Relaxed structures from a DFT study of Mo on S's site in free-standing monolayer MoS2 (2H) under 2% biaxial tension

They can include metastable forms and reference structures, such as a clean host or a free molecule. Learned potentials proposed many of the starting structures, and made any amorphous part.

A slab (Mo37S71, charge -2, net moment 2 μB), relaxed in HSE06:
108
Lattice="19.28 0 0 -9.64 16.697 0 0 0 19" pbc="T T F"
S 3.258 1.833 7.784
S 16.022 1.832 7.784
S 0.001 1.855 7.763
S -1.608 4.687 7.785
S 1.61 4.687 7.783
S 0 7.451 7.845
S -7.992 15.743 7.785
S 7.992 15.742 7.783
S -4.795 15.754 7.847
S 4.793 15.754 7.844
S 6.439 1.855 7.862
S 9.638 1.855 7.879
S 12.843 1.853 7.863
S 4.823 4.64 7.858
S 8.036 4.637 7.88
S 11.246 4.638 7.88
S 14.455 4.641 7.855
S -3.217 7.432 7.862
S 3.218 7.429 7.863
S 6.429 7.423 7.88
S 9.639 7.421 7.886
S 12.854 7.421 7.88
S -4.821 10.204 7.88
S -1.607 10.21 7.873
S 1.609 10.213 7.872
S 4.82 10.203 7.88
S 8.033 10.201 7.88
S 11.248 10.203 7.881
S -6.42 12.976 7.862
S -3.206 12.982 7.873
S -0.001 12.986 7.877
S 3.208 12.98 7.873
S 6.421 12.979 7.863
S 9.639 12.982 7.857
S -1.598 15.765 7.873
S 1.6 15.767 7.873
Mo 1.623 2.794 9.25
Mo 17.659 2.79 9.247
Mo 9.638 16.679 9.249
Mo 3.219 -0.001 9.337
Mo 0.004 5.571 9.336
Mo 6.422 16.692 9.336
Mo 6.429 -0.001 9.387
Mo 9.64 -0.001 9.402
Mo 4.811 2.774 9.366
Mo 8.029 2.781 9.401
Mo 11.25 2.78 9.401
Mo 14.469 2.778 9.365
Mo -3.205 5.561 9.365
Mo 3.201 5.56 9.366
Mo 6.422 5.564 9.398
Mo 9.641 5.564 9.407
Mo 12.86 5.561 9.397
Mo -4.815 8.347 9.401
Mo -1.606 8.349 9.387
Mo 4.817 8.345 9.401
Mo 8.032 8.349 9.407
Mo 11.249 8.349 9.408
Mo 1.606 8.351 9.387
Mo -6.426 11.136 9.402
Mo -3.212 11.132 9.402
Mo 0.001 11.131 9.401
Mo 3.213 11.131 9.402
Mo 6.427 11.135 9.401
Mo 9.639 11.138 9.398
Mo -8.031 13.925 9.366
Mo -4.819 13.912 9.388
Mo -1.606 13.914 9.401
Mo 1.606 13.913 9.401
Mo 4.817 13.915 9.387
Mo 8.033 13.927 9.366
Mo 3.213 16.695 9.386
S 16.155 1.85 10.849
S -1.558 4.562 10.849
S 3.127 1.85 10.852
S 6.404 1.854 10.912
S 9.638 1.854 10.927
S 12.878 1.853 10.91
S 1.56 4.566 10.853
S 4.795 4.624 10.899
S 8.026 4.634 10.927
S 11.256 4.635 10.927
S 14.484 4.624 10.9
S -3.2 7.401 10.911
S -0.001 7.401 10.894
S 3.201 7.4 10.911
S 6.421 7.417 10.927
S 9.639 7.421 10.932
S 12.862 7.414 10.926
S -4.82 10.205 10.927
S -1.605 10.196 10.922
S 1.607 10.199 10.923
S 4.818 10.203 10.926
S 8.035 10.211 10.927
S 11.246 10.213 10.926
S -6.437 13.006 10.913
S -3.217 12.991 10.923
S -0.001 12.986 10.926
S 3.219 12.989 10.923
S 6.438 13.009 10.91
S 9.64 13.015 10.9
S -8.073 15.849 10.851
S -4.837 15.779 10.894
S -1.611 15.77 10.923
S 1.614 15.772 10.922
S 4.836 15.779 10.895
S 8.073 15.846 10.852
Mo -0.003 1.856 11.237

A slab (Mo37S71, charge +2), relaxed in HSE06:
108
Lattice="19.28 0 0 -9.64 16.697 0 0 0 19" pbc="T T F"
S 0.004 1.853 7.824
S 3.288 1.825 7.914
S 1.595 4.732 7.885
S -7.971 15.72 7.914
S 7.946 15.733 7.885
S 6.436 1.877 8.021
S 9.647 1.867 8.033
S 12.866 1.872 8.026
S 16.092 1.879 7.989
S -1.614 4.605 7.989
S 4.84 4.644 7.99
S 8.047 4.641 8.027
S 11.256 4.64 8.036
S 14.465 4.635 8.028
S -3.221 7.402 8.026
S 3.22 7.437 7.995
S 6.436 7.423 8.015
S 9.649 7.416 8.029
S 12.857 7.412 8.036
S -0.018 7.451 7.99
S -4.827 10.192 8.033
S -1.623 10.21 8.02
S 1.598 10.215 8.008
S 4.819 10.204 8.01
S 8.036 10.194 8.015
S 11.251 10.19 8.027
S -6.442 12.968 8.021
S -3.224 12.984 8.026
S -0.013 12.994 8.02
S 3.199 12.988 8.008
S 6.416 12.972 7.995
S 9.645 12.967 7.99
S -4.796 15.756 8.005
S -1.609 15.78 8.026
S 1.594 15.78 8.02
S 4.785 15.77 7.99
Mo 1.629 2.81 9.311
Mo 9.627 16.665 9.312
Mo 3.215 -0.001 9.493
Mo 6.416 0.011 9.548
Mo 12.852 0.007 9.542
Mo 16.064 0.012 9.483
Mo -1.497 2.72 9.49
Mo 4.799 2.802 9.522
Mo 14.494 2.785 9.549
Mo 16.082 5.535 9.549
Mo -0.012 5.562 9.483
Mo 3.21 5.556 9.495
Mo 6.427 5.569 9.544
Mo -1.613 8.346 9.542
Mo 1.602 8.349 9.525
Mo 4.82 8.349 9.538
Mo -0.009 11.135 9.545
Mo 3.21 11.133 9.538
Mo 6.426 11.131 9.538
Mo 9.638 11.129 9.544
Mo -4.835 13.917 9.548
Mo 1.6 13.92 9.545
Mo 4.817 13.918 9.525
Mo 8.04 13.921 9.495
Mo 11.219 13.923 9.523
Mo 9.635 0.01 9.557
Mo 8.035 2.792 9.561
Mo 11.259 2.788 9.564
Mo 9.646 5.567 9.563
Mo 12.864 5.56 9.567
Mo 8.037 8.346 9.551
Mo 11.249 8.343 9.564
Mo 14.462 8.336 9.564
Mo -3.224 11.13 9.557
Mo 12.846 11.125 9.561
Mo -1.618 13.921 9.553
S 16.166 1.834 11.037
S -1.539 4.563 11.037
S 1.55 4.561 10.964
S -0.001 7.402 11.042
S 3.202 7.4 11.046
S 6.439 13.007 11.046
S 4.835 15.779 11.042
S 8.071 15.856 10.965
S 3.112 1.828 11.064
S 6.401 1.875 11.069
S 9.644 1.861 11.09
S 12.882 1.854 11.08
S 8.03 4.646 11.087
S 11.254 4.637 11.096
S 14.483 4.625 11.088
S 4.799 4.651 11.051
S -3.199 7.397 11.081
S 6.422 7.423 11.074
S 9.638 7.422 11.091
S 12.858 7.415 11.097
S -4.823 10.197 11.09
S -1.61 10.2 11.077
S 1.604 10.199 11.065
S 4.817 10.205 11.067
S 8.029 10.206 11.074
S 11.238 10.203 11.088
S -6.457 12.999 11.07
S -3.227 12.991 11.082
S -0.006 12.99 11.076
S 3.216 12.991 11.065
S 9.618 12.999 11.052
S -4.837 15.779 11.059
S -1.618 15.779 11.081
S 1.608 15.774 11.077
S -8.061 15.872 11.065
Mo 0.684 1.462 11.176

A slab (Mo37S71, charge +1, net moment 1 μB), relaxed in HSE06:
108
Lattice="19.28 0 0 -9.64 16.697 0 0 0 19" pbc="T T F"
S -0.005 1.857 7.774
S 3.283 1.833 7.854
S 16.075 1.873 7.937
S -1.619 4.619 7.937
S 1.589 4.712 7.857
S -0.019 7.447 7.949
S -7.979 15.717 7.852
S -4.786 15.748 7.934
S 7.958 15.745 7.856
S 4.786 15.77 7.95
S 6.429 1.878 7.973
S 9.64 1.867 7.991
S 12.857 1.87 7.983
S 4.827 4.641 7.957
S 8.036 4.643 7.99
S 11.246 4.642 7.996
S 14.455 4.639 7.982
S -3.226 7.407 7.982
S 3.214 7.43 7.961
S 6.427 7.422 7.983
S 9.639 7.419 7.994
S 12.848 7.416 7.995
S -4.831 10.194 7.989
S -1.621 10.208 7.976
S 1.599 10.211 7.97
S 4.816 10.204 7.977
S 8.031 10.2 7.983
S 11.242 10.196 7.989
S -6.446 12.97 7.972
S -3.219 12.978 7.974
S -0.01 12.99 7.976
S 3.201 12.987 7.971
S 6.417 12.979 7.961
S 9.638 12.976 7.955
S -1.604 15.776 7.974
S 1.594 15.777 7.977
Mo 0.017 0 9.268
Mo 1.612 2.766 9.269
Mo 16.059 0.018 9.442
Mo -1.517 2.729 9.432
Mo -0.021 5.561 9.442
Mo -6.425 16.694 9.41
Mo 6.418 0.008 9.489
Mo 9.634 0.007 9.511
Mo 12.849 0.006 9.5
Mo 4.788 2.791 9.477
Mo 8.026 2.79 9.517
Mo 11.251 2.788 9.521
Mo 14.485 2.787 9.501
Mo 16.074 5.538 9.501
Mo 3.198 5.551 9.46
Mo 6.417 5.565 9.509
Mo 9.637 5.568 9.525
Mo 12.856 5.562 9.524
Mo -1.616 8.346 9.498
Mo 1.597 8.346 9.488
Mo 4.812 8.347 9.504
Mo 8.029 8.349 9.517
Mo 11.242 8.347 9.524
Mo 14.457 8.339 9.52
Mo -3.224 11.13 9.51
Mo -0.01 11.133 9.503
Mo 3.207 11.133 9.502
Mo 6.423 11.136 9.504
Mo 9.634 11.137 9.508
Mo 12.842 11.131 9.516
Mo -4.833 13.915 9.488
Mo -1.617 13.918 9.503
Mo 1.599 13.919 9.503
Mo 4.816 13.921 9.488
Mo 8.037 13.932 9.46
Mo 11.222 13.935 9.475
S 1.536 4.538 10.92
S 8.083 15.879 10.92
S 3.057 1.813 10.985
S 16.16 1.842 10.99
S 6.389 1.863 11.019
S 9.636 1.858 11.045
S 12.877 1.856 11.035
S -1.55 4.561 10.99
S 4.785 4.636 11.011
S 8.02 4.641 11.048
S 14.478 4.626 11.041
S -3.203 7.397 11.034
S -0.007 7.398 11.001
S 3.193 7.394 11.011
S 6.413 7.421 11.039
S -4.826 10.202 11.043
S -1.613 10.2 11.033
S 1.599 10.198 11.025
S 4.812 10.207 11.032
S 8.026 10.213 11.038
S 11.236 10.211 11.047
S -6.454 13.011 11.018
S -3.23 12.994 11.029
S -0.009 12.99 11.031
S 3.213 12.993 11.026
S 6.438 13.015 11.011
S 9.623 13.015 11.01
S -4.847 15.783 10.988
S -1.623 15.777 11.03
S 1.605 15.773 11.034
S 4.835 15.784 11.002
S -8.075 15.92 10.983
S 11.248 4.637 11.054
S 9.633 7.424 11.053
S 12.853 7.418 11.053
Mo 0.535 1.54 11.226

A slab (Mo37S71, charge +1, net moment 1 μB), relaxed in HSE06:
108
Lattice="19.28 0 0 -9.64 16.697 0 0 0 19" pbc="T T F"
S 0.004 1.853 7.775
S 3.292 1.83 7.852
S 16.084 1.87 7.936
S -1.611 4.615 7.936
S 1.598 4.71 7.855
S -0.011 7.445 7.948
S -7.972 15.714 7.852
S -4.779 15.746 7.933
S 7.966 15.741 7.855
S 4.794 15.767 7.948
S 6.437 1.875 7.972
S 9.648 1.864 7.989
S 12.865 1.867 7.981
S 4.835 4.639 7.955
S 8.044 4.641 7.988
S 11.254 4.639 7.995
S 14.463 4.636 7.98
S -3.218 7.405 7.981
S 3.222 7.428 7.96
S 6.435 7.42 7.982
S 9.647 7.417 7.993
S 12.856 7.414 7.995
S -4.824 10.192 7.989
S -1.613 10.205 7.975
S 1.607 10.209 7.969
S 4.825 10.201 7.976
S 8.039 10.197 7.982
S 11.25 10.193 7.989
S -6.439 12.967 7.972
S -3.211 12.975 7.973
S -0.002 12.987 7.974
S 3.209 12.984 7.969
S 6.425 12.975 7.96
S 9.647 12.973 7.955
S -1.596 15.773 7.973
S 1.602 15.774 7.975
Mo 1.622 2.764 9.268
Mo -9.616 16.692 9.268
Mo 16.067 0.015 9.44
Mo -1.509 2.726 9.431
Mo -0.013 5.558 9.441
Mo -6.418 16.692 9.409
Mo 6.426 0.005 9.488
Mo 9.642 0.004 9.509
Mo 12.857 0.003 9.497
Mo 4.796 2.789 9.475
Mo 8.034 2.787 9.516
Mo 11.259 2.785 9.519
Mo 14.494 2.784 9.499
Mo -3.198 5.536 9.499
Mo 3.207 5.549 9.459
Mo 6.425 5.562 9.508
Mo 9.645 5.565 9.524
Mo 12.864 5.56 9.522
Mo -1.608 8.344 9.497
Mo 1.605 8.343 9.486
Mo 4.82 8.344 9.503
Mo 8.037 8.346 9.516
Mo 11.25 8.345 9.524
Mo 14.465 8.337 9.519
Mo -3.216 11.127 9.509
Mo -0.002 11.13 9.502
Mo 3.215 11.13 9.5
Mo 6.431 11.133 9.503
Mo 9.642 11.134 9.508
Mo 12.85 11.128 9.516
Mo -4.825 13.912 9.488
Mo -1.61 13.916 9.502
Mo 1.607 13.916 9.502
Mo 4.824 13.918 9.486
Mo 8.045 13.928 9.459
Mo 11.23 13.932 9.476
S 1.544 4.536 10.919
S 8.09 15.875 10.919
S 3.067 1.811 10.984
S 16.168 1.839 10.989
S 6.398 1.861 11.018
S 9.645 1.855 11.043
S 12.885 1.853 11.033
S -1.542 4.558 10.989
S 4.793 4.633 11.01
S 8.029 4.638 11.047
S 14.486 4.623 11.04
S -3.195 7.394 11.033
S 0.001 7.395 11
S 3.201 7.392 11.01
S 6.421 7.418 11.038
S -4.818 10.2 11.043
S -1.605 10.197 11.032
S 1.607 10.195 11.024
S 4.82 10.204 11.031
S 8.033 10.21 11.038
S 11.245 10.208 11.047
S -6.446 13.009 11.018
S -3.222 12.991 11.028
S -0.001 12.987 11.03
S 3.221 12.991 11.024
S 6.446 13.012 11.01
S 9.631 13.012 11.01
S -4.839 15.781 10.987
S -1.615 15.774 11.028
S 1.613 15.771 11.032
S 4.842 15.781 11
S -8.068 15.918 10.984
S 11.256 4.634 11.052
S 9.641 7.42 11.052
S 12.862 7.415 11.052
Mo 0.548 1.539 11.225

A slab (Mo37S71, net moment 2 μB), relaxed in HSE06:
108
Lattice="19.28 0 0 -9.64 16.697 0 0 0 19" pbc="T T F"
S 3.255 1.837 7.845
S 16.027 1.838 7.849
S -0.001 1.855 7.754
S -1.612 4.681 7.848
S 1.61 4.683 7.846
S -7.997 15.743 7.845
S 7.997 15.744 7.847
S 6.434 1.863 7.929
S 9.64 1.861 7.945
S 12.847 1.863 7.931
S 4.825 4.642 7.925
S 8.035 4.641 7.95
S 14.454 4.641 7.926
S -3.224 7.423 7.93
S 3.223 7.423 7.93
S 6.43 7.421 7.95
S 12.849 7.421 7.95
S -0.001 7.456 7.902
S -4.825 10.201 7.945
S -1.611 10.211 7.932
S 1.611 10.211 7.932
S 4.825 10.201 7.945
S 8.034 10.201 7.95
S 11.244 10.2 7.949
S -6.43 12.976 7.929
S -3.209 12.979 7.932
S 0 12.987 7.934
S 3.209 12.98 7.933
S 6.429 12.977 7.931
S 9.639 12.98 7.925
S -4.789 15.752 7.901
S -1.598 15.769 7.932
S 1.599 15.769 7.933
S 4.79 15.753 7.903
S 11.244 4.641 7.95
S 9.639 7.421 7.956
Mo 0.001 0.03 9.296
Mo -1.58 2.768 9.301
Mo 1.581 2.767 9.294
Mo 6.427 0 9.449
Mo 4.802 2.78 9.435
Mo 14.478 2.78 9.438
Mo -3.203 5.552 9.438
Mo -0.001 5.572 9.392
Mo 3.201 5.551 9.437
Mo -1.607 8.349 9.45
Mo -8.04 13.93 9.435
Mo -4.82 13.913 9.449
Mo 8.04 13.932 9.437
Mo -6.421 16.693 9.39
Mo 6.421 16.695 9.393
Mo 9.64 0.001 9.466
Mo 12.853 0 9.451
Mo 8.029 2.783 9.472
Mo 11.251 2.783 9.473
Mo 6.421 5.562 9.472
Mo 9.639 5.565 9.482
Mo 12.858 5.563 9.473
Mo -4.819 8.345 9.472
Mo 1.607 8.349 9.45
Mo 4.818 8.344 9.472
Mo 8.033 8.349 9.482
Mo 11.246 8.349 9.482
Mo -6.429 11.135 9.472
Mo -3.214 11.131 9.466
Mo 0 11.131 9.462
Mo 3.214 11.131 9.467
Mo 6.429 11.135 9.473
Mo 9.64 11.138 9.472
Mo -1.607 13.914 9.461
Mo 1.607 13.914 9.462
Mo 4.82 13.914 9.451
S 3.107 1.837 10.912
S 16.172 1.839 10.916
S -1.54 4.556 10.915
S 1.537 4.553 10.914
S -8.071 15.869 10.912
S 8.072 15.871 10.915
S 6.399 1.853 10.98
S 9.639 1.853 10.998
S 12.88 1.853 10.982
S 4.793 4.622 10.976
S 8.025 4.634 11.004
S 11.254 4.634 11.005
S 14.486 4.624 10.978
S -3.198 7.399 10.981
S -0.001 7.401 10.957
S 3.197 7.398 10.981
S 6.419 7.416 11.004
S 9.64 7.421 11.011
S 12.86 7.417 11.005
S -4.819 10.205 10.998
S -1.606 10.198 10.988
S 1.605 10.197 10.988
S 4.818 10.205 10.999
S 8.034 10.212 11.004
S 11.246 10.213 11.004
S -6.439 13.011 10.98
S -3.218 12.991 10.987
S 0 12.987 10.99
S 3.218 12.991 10.988
S 6.439 13.011 10.981
S 9.64 13.017 10.976
S -4.838 15.779 10.955
S -1.613 15.771 10.987
S 1.612 15.771 10.988
S 4.837 15.78 10.958
Mo 0.016 1.851 11.246

A slab (Mo37S71, net moment 2 μB), relaxed in HSE06:
108
Lattice="19.28 0 0 -9.64 16.697 0 0 0 19" pbc="T T F"
S 3.269 1.828 7.835
S 0 1.853 7.756
S 1.609 4.681 7.845
S -7.986 15.734 7.837
S 8.002 15.747 7.849
S 16.04 1.841 7.854
S 6.442 1.859 7.923
S 9.646 1.857 7.939
S 12.852 1.858 7.926
S 4.826 4.638 7.923
S 8.037 4.639 7.945
S 11.247 4.638 7.943
S 14.456 4.639 7.918
S -1.61 4.67 7.851
S -3.217 7.421 7.923
S 0.004 7.449 7.902
S 3.226 7.416 7.933
S 6.432 7.418 7.949
S 12.852 7.419 7.942
S -4.819 10.197 7.937
S -1.602 10.206 7.928
S 1.618 10.205 7.933
S 4.83 10.198 7.947
S 8.037 10.199 7.949
S 11.247 10.198 7.944
S -6.422 12.97 7.921
S -3.199 12.973 7.925
S 0.01 12.981 7.931
S 3.219 12.977 7.934
S 6.437 12.978 7.934
S 9.642 12.979 7.923
S -4.776 15.743 7.891
S -1.588 15.764 7.925
S 1.608 15.765 7.93
S 4.801 15.753 7.905
S 9.641 7.419 7.951
Mo 0.02 0.025 9.291
Mo -1.574 2.767 9.315
Mo 1.594 2.755 9.283
Mo 16.068 0.003 9.398
Mo 4.81 2.774 9.431
Mo 14.48 2.781 9.433
Mo 3.202 5.543 9.438
Mo -3.203 5.551 9.431
Mo -0.005 5.566 9.394
Mo -1.603 8.345 9.447
Mo -8.031 13.924 9.43
Mo -4.811 13.907 9.441
Mo 8.048 13.934 9.439
Mo -6.408 16.684 9.379
Mo -3.204 16.692 9.441
Mo 3.219 16.695 9.449
Mo 8.035 2.779 9.466
Mo 11.255 2.78 9.466
Mo 6.424 5.558 9.47
Mo 9.643 5.563 9.476
Mo 12.861 5.561 9.464
Mo -4.814 8.342 9.464
Mo 1.61 8.343 9.451
Mo 4.822 8.34 9.474
Mo 8.036 8.346 9.48
Mo 11.25 8.346 9.476
Mo -6.423 11.13 9.465
Mo -3.207 11.126 9.46
Mo 0.007 11.127 9.46
Mo 3.22 11.127 9.468
Mo 6.435 11.134 9.474
Mo 9.645 11.136 9.469
Mo -1.598 13.909 9.456
Mo 1.614 13.911 9.461
Mo 4.828 13.914 9.453
Mo 0.007 16.694 9.461
S 3.117 1.824 10.905
S 16.166 1.846 10.918
S 1.529 4.537 10.912
S -1.551 4.561 10.916
S -4.827 15.772 10.947
S -8.054 15.861 10.906
S 8.085 15.882 10.916
S 6.407 1.847 10.974
S 9.646 1.85 10.993
S 12.884 1.853 10.978
S 4.798 4.615 10.974
S 8.03 4.63 10.999
S 11.258 4.632 10.998
S 14.486 4.624 10.972
S -3.197 7.397 10.976
S 0 7.396 10.957
S 3.2 7.39 10.982
S 6.424 7.411 11.003
S 9.645 7.418 11.006
S 12.864 7.414 10.997
S -4.813 10.201 10.991
S -1.601 10.194 10.984
S 1.61 10.193 10.988
S 4.824 10.201 11
S 8.04 10.209 11.003
S 11.252 10.209 10.998
S -6.429 13.005 10.973
S -3.211 12.986 10.981
S 0.006 12.983 10.987
S 3.224 12.989 10.989
S 6.447 13.012 10.983
S 9.649 13.015 10.974
S -1.606 15.767 10.982
S 1.618 15.769 10.986
S 4.843 15.781 10.96
Mo 0.111 1.819 11.244

A slab (Mo37S71, charge -1, net moment 3 μB), relaxed in HSE06:
108
Lattice="19.28 0 0 -9.64 16.697 0 0 0 19" pbc="T T F"
S 3.258 1.831 7.774
S 16.022 1.831 7.775
S 0 1.853 7.756
S 6.439 1.852 7.847
S 12.842 1.852 7.848
S 4.825 4.638 7.841
S 14.455 4.638 7.842
S -1.609 4.685 7.775
S 1.609 4.686 7.774
S -3.218 7.43 7.847
S 0 7.45 7.831
S 3.218 7.43 7.846
S -6.419 12.975 7.847
S 6.419 12.975 7.847
S 9.64 12.979 7.842
S -7.991 15.74 7.774
S 7.991 15.74 7.774
S -4.793 15.752 7.831
S 4.793 15.752 7.832
S 9.64 1.852 7.862
S 8.035 4.636 7.862
S 11.245 4.635 7.863
S 6.427 7.421 7.862
S 9.64 7.419 7.867
S 12.853 7.42 7.862
S -4.819 10.202 7.862
S -1.607 10.211 7.855
S 1.607 10.211 7.855
S 4.819 10.202 7.862
S 8.032 10.2 7.862
S 11.248 10.2 7.862
S -3.206 12.98 7.855
S 0 12.985 7.859
S 3.206 12.98 7.856
S -1.598 15.763 7.855
S 1.599 15.763 7.856
Mo 1.624 2.791 9.242
Mo 17.656 2.791 9.242
Mo 9.64 16.674 9.241
Mo 0 5.572 9.328
Mo -6.419 16.691 9.327
Mo 6.419 16.691 9.328
Mo 4.815 2.775 9.354
Mo 8.032 2.778 9.387
Mo 11.249 2.778 9.387
Mo 14.466 2.775 9.355
Mo -3.205 5.562 9.354
Mo 3.205 5.562 9.354
Mo 6.423 5.561 9.383
Mo 9.64 5.562 9.392
Mo 12.857 5.561 9.384
Mo -4.817 8.346 9.387
Mo 4.817 8.346 9.387
Mo 8.032 8.347 9.392
Mo 11.248 8.347 9.392
Mo -1.606 8.352 9.374
Mo 1.606 8.352 9.374
Mo -6.425 11.132 9.387
Mo -3.211 11.131 9.388
Mo 0 11.131 9.387
Mo 3.211 11.131 9.388
Mo 6.425 11.132 9.387
Mo 9.64 11.134 9.383
Mo -8.03 13.92 9.354
Mo -4.815 13.91 9.374
Mo -1.605 13.911 9.386
Mo 1.605 13.911 9.387
Mo 4.815 13.91 9.374
Mo 8.031 13.92 9.354
Mo -3.209 16.692 9.374
Mo 0 16.693 9.388
Mo 3.209 16.692 9.374
S 3.131 1.849 10.844
S 16.15 1.849 10.844
S -1.561 4.567 10.843
S 1.562 4.567 10.843
S -8.07 15.841 10.843
S 8.071 15.841 10.843
S 6.407 1.851 10.901
S 9.64 1.851 10.915
S 12.873 1.851 10.901
S 4.799 4.624 10.89
S 8.027 4.633 10.915
S 11.254 4.633 10.915
S 14.482 4.624 10.89
S -3.201 7.403 10.901
S 0 7.404 10.885
S 3.201 7.402 10.9
S 6.421 7.415 10.915
S 9.64 7.419 10.919
S 12.86 7.415 10.915
S -4.818 10.203 10.915
S -1.605 10.198 10.912
S 1.605 10.198 10.912
S 4.818 10.202 10.915
S 8.034 10.209 10.915
S 11.246 10.209 10.915
S -6.435 13.003 10.901
S -3.216 12.988 10.912
S 0 12.984 10.916
S 3.216 12.987 10.912
S 6.435 13.003 10.901
S 9.64 13.009 10.89
S -4.833 15.775 10.885
S -1.611 15.768 10.912
S 1.611 15.768 10.912
S 4.833 15.775 10.886
Mo 0.001 1.85 11.244

A slab (Mo37S71, charge +2), relaxed in rev-vdW-DF2:
108
Lattice="19.4005 0 0 -9.7003 16.8013 0 0 0 19" pbc="T T F"
S 0.008 1.862 7.819
S 3.318 1.83 7.914
S 1.605 4.77 7.893
S -8.01 15.812 7.915
S 7.989 15.828 7.894
S 6.484 1.886 8.034
S 12.946 1.882 8.042
S 16.191 1.885 8.002
S -1.622 4.638 8.001
S 4.873 4.672 8.001
S 8.101 4.67 8.042
S 14.556 4.664 8.042
S -3.241 7.45 8.042
S -0.017 7.503 8.004
S 3.244 7.485 8.01
S 6.479 7.469 8.03
S 9.712 7.46 8.045
S -1.632 10.275 8.038
S 1.61 10.28 8.025
S 4.851 10.267 8.027
S 8.089 10.256 8.03
S 11.324 10.251 8.042
S -6.476 13.043 8.035
S 9.709 13.046 8.001
S -3.242 13.064 8.044
S -0.013 13.075 8.039
S 3.219 13.068 8.025
S 6.456 13.05 8.01
S -4.823 15.852 8.02
S -1.618 15.877 8.044
S 1.603 15.878 8.039
S 4.812 15.865 8.005
S 9.71 1.878 8.051
S 11.329 4.668 8.052
S 12.939 7.457 8.052
S -4.855 10.254 8.051
Mo 1.648 2.826 9.32
Mo 9.694 16.762 9.322
Mo 3.232 0 9.518
Mo 16.163 0.009 9.515
Mo -1.501 2.734 9.518
Mo 4.832 2.814 9.55
Mo -0.011 5.6 9.514
Mo 3.232 5.588 9.524
Mo 8.093 14.009 9.523
Mo 6.457 0.013 9.583
Mo 9.696 0.009 9.595
Mo 12.933 0.006 9.578
Mo 8.088 2.809 9.596
Mo 11.332 2.804 9.601
Mo 14.587 2.799 9.581
Mo -3.214 5.57 9.581
Mo 6.47 5.602 9.577
Mo 9.709 5.6 9.599
Mo 12.946 5.593 9.603
Mo -1.623 8.399 9.578
Mo 1.614 8.401 9.56
Mo 4.853 8.399 9.574
Mo 8.09 8.397 9.586
Mo 11.321 8.393 9.599
Mo 14.554 8.386 9.601
Mo -3.244 11.2 9.595
Mo -0.008 11.204 9.583
Mo 3.232 11.202 9.575
Mo 6.47 11.199 9.574
Mo 9.701 11.197 9.577
Mo 12.928 11.192 9.597
Mo -4.866 14.003 9.583
Mo -1.628 14.008 9.591
Mo 1.611 14.006 9.583
Mo 4.849 14.003 9.56
Mo 11.296 14.01 9.551
S 1.559 4.58 11.006
S 8.13 15.958 11.008
S 3.127 1.846 11.104
S 16.273 1.844 11.088
S 6.44 1.887 11.122
S 9.706 1.873 11.147
S 12.967 1.866 11.136
S -1.544 4.587 11.088
S 4.83 4.674 11.101
S 8.081 4.675 11.142
S 14.578 4.651 11.141
S -3.216 7.44 11.135
S 0.002 7.447 11.095
S 3.224 7.441 11.098
S 6.465 7.467 11.129
S 9.701 7.467 11.147
S -4.853 10.259 11.147
S -1.619 10.263 11.134
S 1.616 10.261 11.121
S 4.85 10.267 11.123
S 8.083 10.269 11.129
S 11.309 10.265 11.142
S -6.498 13.081 11.123
S -3.249 13.073 11.138
S -0.005 13.071 11.134
S 3.239 13.071 11.121
S 6.486 13.089 11.098
S 9.683 13.082 11.101
S -4.873 15.881 11.11
S -1.629 15.879 11.138
S 1.62 15.872 11.135
S 4.869 15.876 11.095
S -8.118 15.971 11.107
Mo 0.656 1.489 11.181
S 11.327 4.666 11.153
S 12.94 7.459 11.153
